Relaxed structures: LaZrSbO6

Films of LaZrSbO6 with (11-20) faces were cut to different thicknesses. Each has the bulk's composition, and bare surfaces. Indices refer to the conventional cell of the ordered crystal (P312). The in-plane lattice was held at the bulk's, and all atoms relaxed.

LaZrSbO6 (P312), relaxed in r2SCAN+D3(BJ)-ATM:
{"group": "P312", "cell": {"a": 5.413, "c": 5.118}, "sites": [["La", "1a", 0, 0, 0], ["O", "6l", 0.3751, 0.0154, 0.2838], ["Sb", "1f", "2/3", "1/3", 0.5], ["Zr", "1d", "1/3", "2/3", 0.5]]}

The (11-20) surface of LaZrSbO6 (P312), 5.4 Å film, relaxed in HSE06:
18
Lattice="9.3556 0 0 0 5.1456 0 0 0 17.7904" pbc="T T F"
O 3.016 4.121 6.619
O 6.35 3.646 6.86
Zr 1.63 3.138 7.437
O 9.221 4.182 7.403
Sb 7.777 2.912 7.792
O 9.281 1.709 7.87
La 4.662 4.907 7.987
O 2.897 1.585 8.184
O 6.623 1.364 8.48
O 1.945 3.782 9.311
O 7.575 3.561 9.606
La 9.34 0.239 9.804
O 4.603 3.436 9.92
Sb 3.099 2.234 9.998
O 4.543 0.963 10.388
Zr 6.308 2.008 10.354
O 1.672 1.5 10.93
O 7.693 1.024 11.171

The (11-20) surface of LaZrSbO6 (P312), 5.4 Å film, relaxed in PBEsol:
18
Lattice="9.364 0 0 0 5.1086 0 0 0 17.7904" pbc="T T F"
O 3.025 4.127 6.599
O 6.312 3.593 6.875
Zr 1.635 3.143 7.436
O 9.222 4.182 7.397
Sb 7.781 2.884 7.792
O 9.321 1.693 7.873
La 4.644 4.869 7.997
O 2.902 1.584 8.161
O 6.66 1.285 8.497
O 1.978 3.823 9.293
O 7.584 3.525 9.63
La 9.326 0.24 9.794
O 4.639 3.415 9.917
Sb 3.099 2.225 9.998
O 4.54 0.926 10.393
Zr 6.317 1.965 10.354
O 1.63 1.516 10.916
O 7.707 0.982 11.192

The (11-20) surface of LaZrSbO6 (P312), 5.4 Å film, relaxed in r2SCAN:
18
Lattice="9.3864 0 0 0 5.1413 0 0 0 17.7904" pbc="T T F"
O 3.016 4.147 6.578
O 6.345 3.6 6.878
Zr 1.633 3.157 7.418
O 9.232 4.186 7.394
Sb 7.804 2.889 7.798
O 9.336 1.704 7.878
La 4.661 4.905 7.976
O 2.918 1.609 8.165
O 6.681 1.311 8.504
O 1.988 3.831 9.286
O 7.611 3.533 9.625
La 9.354 0.236 9.815
O 4.643 3.437 9.913
Sb 3.11 2.252 9.992
O 4.538 0.956 10.397
Zr 6.326 1.985 10.372
O 1.652 1.542 10.912
O 7.709 0.994 11.212

The (11-20) surface of LaZrSbO6 (P312), 5.4 Å film, relaxed in r2SCAN+D3(BJ)-ATM:
18
Lattice="9.3752 0 0 0 5.1181 0 0 0 17.7904" pbc="T T F"
O 3.008 4.137 6.562
O 6.329 3.563 6.881
Zr 1.63 3.149 7.411
O 9.212 4.169 7.388
Sb 7.794 2.867 7.802
O 9.334 1.692 7.884
La 4.653 4.885 7.967
O 2.92 1.609 8.161
O 6.683 1.285 8.515
O 1.996 3.833 9.275
O 7.608 3.509 9.629
La 9.34 0.233 9.823
O 4.646 3.426 9.907
Sb 3.107 2.251 9.989
O 4.524 0.95 10.402
Zr 6.317 1.969 10.38
O 1.642 1.555 10.909
O 7.696 0.981 11.228

The (11-20) surface of LaZrSbO6 (P312), 8.1 Å film, relaxed in HSE06:
27
Lattice="9.3556 0 0 0 5.1456 0 0 0 20.4936" pbc="T T F"
O 6.393 3.546 6.695
O 9.292 3.599 6.741
O 3.007 3.922 6.676
Zr 1.653 2.875 7.507
Sb 7.817 2.712 7.617
La 4.779 4.965 7.622
O 9.24 1.5 8.199
O 6.472 1.483 8.48
O 2.973 1.559 8.55
O 7.637 3.751 9.259
O 1.695 3.712 9.353
O 4.582 3.699 9.589
La 9.32 0 10.247
Sb 3.072 2.573 10.247
Zr 6.219 2.573 10.247
O 4.582 1.447 10.904
O 1.695 1.434 11.141
O 7.637 1.395 11.234
O 2.973 3.586 11.944
O 6.472 3.662 12.014
O 9.24 3.646 12.294
La 4.779 0.18 12.872
Sb 7.817 2.434 12.877
Zr 1.653 2.271 12.987
O 3.007 1.223 13.817
O 9.292 1.546 13.753
O 6.393 1.6 13.799

The (11-20) surface of LaZrSbO6 (P312), 8.1 Å film, relaxed in PBEsol:
27
Lattice="9.364 0 0 0 5.1086 0 0 0 20.4936" pbc="T T F"
O 6.373 3.531 6.698
O 9.309 3.58 6.714
O 3.016 3.911 6.676
Zr 1.655 2.856 7.51
Sb 7.823 2.686 7.604
La 4.774 4.946 7.632
O 9.268 1.476 8.215
O 6.477 1.445 8.487
O 2.975 1.526 8.537
O 1.69 3.706 9.348
O 7.641 3.74 9.259
O 4.596 3.693 9.595
La 9.318 0 10.247
Sb 3.078 2.554 10.247
Zr 6.234 2.554 10.247
O 4.596 1.416 10.899
O 1.69 1.402 11.145
O 7.641 1.369 11.234
O 2.975 3.583 11.956
O 6.477 3.663 12.006
O 9.268 3.633 12.278
La 4.774 0.163 12.862
Sb 7.823 2.422 12.889
Zr 1.655 2.253 12.984
O 3.016 1.198 13.818
O 9.309 1.529 13.779
O 6.373 1.578 13.796

The (11-20) surface of LaZrSbO6 (P312), 8.1 Å film, relaxed in r2SCAN:
27
Lattice="9.3864 0 0 0 5.1413 0 0 0 20.4936" pbc="T T F"
O 6.401 3.533 6.684
O 9.321 3.62 6.741
O 3.017 3.931 6.664
Zr 1.657 2.876 7.5
Sb 7.842 2.706 7.603
La 4.791 4.981 7.619
O 9.279 1.496 8.195
O 6.505 1.466 8.483
O 2.985 1.55 8.543
O 7.656 3.753 9.249
O 1.705 3.716 9.352
O 4.597 3.705 9.593
La 9.343 0 10.247
Sb 3.086 2.571 10.247
Zr 6.243 2.571 10.247
O 4.597 1.436 10.9
O 1.705 1.426 11.141
O 7.656 1.388 11.245
O 2.985 3.591 11.951
O 6.505 3.676 12.011
O 9.279 3.645 12.298
La 4.791 0.161 12.875
Sb 7.842 2.436 12.891
Zr 1.657 2.265 12.994
O 3.017 1.21 13.83
O 9.321 1.521 13.753
O 6.401 1.608 13.809

The (11-20) surface of LaZrSbO6 (P312), 8.1 Å film, relaxed in r2SCAN+D3(BJ)-ATM:
27
Lattice="9.3752 0 0 0 5.1181 0 0 0 20.4936" pbc="T T F"
O 6.389 3.507 6.682
O 9.309 3.611 6.745
O 3.015 3.909 6.658
Zr 1.654 2.859 7.5
Sb 7.832 2.691 7.604
La 4.783 4.963 7.617
O 9.27 1.484 8.195
O 2.982 1.536 8.545
O 6.501 1.45 8.488
O 7.645 3.74 9.247
O 1.704 3.701 9.35
O 4.592 3.692 9.592
La 9.333 0 10.247
Sb 3.083 2.559 10.247
Zr 6.235 2.559 10.247
O 4.592 1.426 10.902
O 1.704 1.417 11.143
O 7.645 1.379 11.246
O 2.982 3.582 11.948
O 6.501 3.668 12.005
O 9.27 3.634 12.299
La 4.783 0.155 12.877
Sb 7.832 2.427 12.89
Zr 1.654 2.259 12.994
O 9.309 1.507 13.749
O 3.015 1.209 13.835
O 6.389 1.611 13.812

The (11-20) surface of LaZrSbO6 (P312), 10.8 Å film, relaxed in HSE06:
36
Lattice="9.3556 0 0 0 5.1456 0 0 0 23.1967" pbc="T T F"
O 3.024 3.941 6.644
O 6.373 3.488 6.729
O 9.269 3.689 6.818
Zr 1.652 2.924 7.488
La 4.777 4.95 7.638
Sb 7.819 2.739 7.673
O 9.271 1.52 8.16
O 6.557 1.419 8.548
O 2.957 1.54 8.486
O 1.72 3.733 9.33
O 7.636 3.728 9.336
O 4.617 3.618 9.54
La 9.313 0.128 10.162
Sb 3.094 2.518 10.19
Zr 6.214 2.461 10.304
O 4.56 1.394 10.928
O 1.687 1.518 11.127
O 7.692 1.489 11.369
O 3.015 3.657 11.827
O 6.364 3.627 12.069
O 9.238 3.752 12.269
Zr 1.536 2.685 12.892
Sb 7.772 2.627 13.007
La 4.635 5.017 13.034
O 9.295 1.528 13.657
O 2.958 1.418 13.861
O 6.398 1.413 13.866
O 1.88 3.726 14.649
O 7.635 3.605 14.711
O 4.593 3.625 15.037
Sb 3.142 2.407 15.524
La 0.099 0.195 15.559
Zr 6.33 2.221 15.708
O 4.592 1.457 16.379
O 1.695 1.658 16.467
O 7.702 1.205 16.553

The (11-20) surface of LaZrSbO6 (P312), 10.8 Å film, relaxed in PBEsol:
36
Lattice="9.364 0 0 0 5.1086 0 0 0 23.1967" pbc="T T F"
O 3.037 3.927 6.645
O 6.351 3.467 6.733
O 9.285 3.688 6.807
Zr 1.654 2.91 7.493
La 4.774 4.929 7.647
Sb 7.827 2.717 7.665
O 9.302 1.495 8.158
O 2.952 1.502 8.473
O 6.572 1.372 8.554
O 1.712 3.725 9.33
O 7.64 3.707 9.348
O 4.631 3.594 9.534
La 9.315 0.127 10.157
Sb 3.097 2.488 10.19
Zr 6.222 2.429 10.302
O 4.571 1.35 10.933
O 1.675 1.492 11.139
O 7.705 1.459 11.367
O 3.023 3.65 11.83
O 6.357 3.617 12.058
O 9.253 3.759 12.264
Zr 1.54 2.68 12.895
Sb 7.779 2.62 13.007
La 4.633 4.981 13.04
O 9.313 1.515 13.663
O 2.958 1.401 13.849
O 6.394 1.384 13.866
O 1.89 3.737 14.643
O 7.634 3.606 14.724
O 4.62 3.613 15.038
La 0.092 0.18 15.549
Sb 3.145 2.392 15.532
Zr 6.336 2.199 15.704
O 4.603 1.421 16.39
O 1.669 1.641 16.463
O 7.719 1.181 16.552

The (11-20) surface of LaZrSbO6 (P312), 10.8 Å film, relaxed in r2SCAN:
36
Lattice="9.3864 0 0 0 5.1413 0 0 0 23.1967" pbc="T T F"
O 3.038 3.951 6.627
O 6.379 3.466 6.721
O 9.294 3.727 6.834
Zr 1.656 2.931 7.476
La 4.791 4.965 7.634
Sb 7.844 2.733 7.663
O 9.315 1.517 8.136
O 2.963 1.529 8.473
O 6.601 1.393 8.556
O 1.73 3.736 9.326
O 7.654 3.723 9.334
O 4.635 3.61 9.53
La 9.336 0.128 10.146
Sb 3.105 2.51 10.183
Zr 6.234 2.451 10.308
O 4.572 1.374 10.924
O 1.688 1.512 11.124
O 7.723 1.482 11.376
O 3.03 3.66 11.82
O 6.381 3.629 12.072
O 9.265 3.767 12.273
Zr 1.54 2.691 12.889
Sb 7.799 2.631 13.014
La 4.643 5.013 13.05
O 9.328 1.531 13.667
O 2.96 1.419 13.863
O 6.423 1.405 13.871
O 1.908 3.749 14.641
O 7.656 3.612 14.724
O 4.622 3.624 15.061
Sb 3.151 2.408 15.534
La 0.098 0.176 15.563
Zr 6.349 2.21 15.721
O 4.601 1.414 16.363
O 1.685 1.675 16.476
O 7.731 1.19 16.569

The (11-20) surface of LaZrSbO6 (P312), 10.8 Å film, relaxed in r2SCAN+D3(BJ)-ATM:
36
Lattice="9.3752 0 0 0 5.1181 0 0 0 23.1967" pbc="T T F"
O 3.033 3.932 6.624
O 6.365 3.433 6.722
O 9.28 3.714 6.837
Zr 1.652 2.914 7.476
La 4.786 4.946 7.633
Sb 7.835 2.713 7.665
O 9.308 1.5 8.133
O 2.961 1.514 8.475
O 6.598 1.372 8.565
O 1.727 3.719 9.325
O 7.646 3.702 9.335
O 4.631 3.595 9.53
La 9.324 0.124 10.15
Sb 3.102 2.497 10.183
Zr 6.227 2.437 10.311
O 4.565 1.362 10.927
O 1.688 1.5 11.127
O 7.713 1.469 11.381
O 3.025 3.649 11.815
O 6.375 3.618 12.07
O 9.253 3.756 12.27
Zr 1.539 2.681 12.886
Sb 7.79 2.621 13.014
La 4.637 4.994 13.046
O 9.318 1.523 13.667
O 2.958 1.416 13.862
O 6.414 1.399 13.871
O 1.911 3.746 14.632
O 7.649 3.604 14.721
O 4.62 3.618 15.064
Sb 3.148 2.405 15.532
La 0.098 0.172 15.564
Zr 6.34 2.204 15.721
O 4.593 1.405 16.36
O 1.677 1.685 16.475
O 7.721 1.186 16.572
